Relaxed structures: AlAs0.375Sb0.625/AlSb on AlAs0.375Sb0.625(001)

Each layer is strained to the substrate's lattice, and an alloy is one quasirandom cell.

A superlattice of the two layers (Al48As11Sb37), relaxed in r2SCAN:
96
Lattice="8.4527 0 0 0 8.4527 0 0 0 36.9543" pbc="T T T"
Al 0.126 -0.001 0.832
Al 4.11 0.026 0.796
Al 0.126 4.227 0.832
Al 4.11 4.201 0.796
As 2.135 0.016 2.303
Sb 6.328 0.018 2.265
As 2.135 4.21 2.303
Sb 6.328 4.208 2.265
Al 2.126 2.113 3.718
Al 2.194 6.34 3.655
Al 6.233 6.34 3.803
Al 6.336 2.113 3.866
As 0.035 2.113 5.153
As 4.196 2.113 5.158
Sb 0.024 6.34 5.217
As 4.179 6.34 5.168
Al 4.208 0.007 6.531
Al 4.208 4.22 6.531
Al 0.011 0.137 6.651
Al 0.011 4.09 6.651
Sb 2.15 0.045 8.182
Sb 6.298 0.043 8.186
Sb 2.15 4.181 8.182
Sb 6.298 4.183 8.186
Al 2.115 6.34 9.69
Al 6.34 6.34 9.738
Al 2.231 2.113 9.819
Al 6.207 2.113 9.859
Sb 0.023 2.113 11.305
As 4.187 2.113 11.319
Sb 0.034 6.34 11.312
Sb 4.197 6.34 11.307
Al 4.126 0.114 12.788
Al 4.126 4.113 12.788
Al 0.119 0.007 12.903
Al 0.119 4.22 12.903
As 2.164 0.035 14.319
Sb 6.309 0.038 14.311
As 2.164 4.191 14.319
Sb 6.309 4.189 14.311
Al 2.23 6.34 15.647
Al 2.132 2.113 15.756
Al 6.199 6.34 15.823
Al 6.339 2.113 15.936
As 0.052 2.113 17.202
As 4.187 2.113 17.218
Sb 0.036 6.34 17.174
As 4.165 6.34 17.218
Al 4.193 0.007 18.586
Al 4.193 4.22 18.586
Al 0.032 0.101 18.654
Al 0.032 4.125 18.654
Sb 2.132 0.017 20.247
Sb 6.321 0.017 20.183
Sb 2.132 4.209 20.247
Sb 6.321 4.21 20.183
Al 2.137 2.113 21.848
Al 6.315 2.113 21.804
Al 2.113 6.34 21.812
Al 6.341 6.34 21.77
Sb 4.237 2.113 23.44
Sb 8.442 2.113 23.396
Sb 4.237 6.34 23.393
Sb 8.443 6.34 23.392
Al 8.45 -0.001 24.994
Al 4.23 4.238 25.009
Al 8.45 4.227 24.994
Al 4.23 8.441 25.009
Sb 2.11 4.229 26.598
Sb 6.344 4.229 26.597
Sb 2.11 8.45 26.598
Sb 6.344 8.45 26.597
Al 2.114 2.113 28.197
Al 6.341 2.113 28.187
Al 2.113 6.34 28.201
Al 6.341 6.34 28.19
Sb 4.236 2.113 29.79
Sb 8.446 2.113 29.79
Sb 4.235 6.34 29.791
Sb 8.445 6.34 29.787
Al 4.244 0 31.389
Al 4.244 4.226 31.389
Al 8.438 4.23 31.383
Al 8.438 8.449 31.383
Sb 2.111 4.231 32.948
Sb 2.111 8.448 32.948
Sb 6.345 4.231 33.015
Sb 6.345 8.448 33.015
Al 2.098 2.113 34.522
Al 2.116 6.34 34.542
Al 6.354 2.113 34.615
Al 6.342 6.34 34.633
Sb 4.182 2.113 36.132
Sb 0.046 2.113 36.186
Sb 0.048 6.34 36.186
Sb 4.184 6.34 36.184
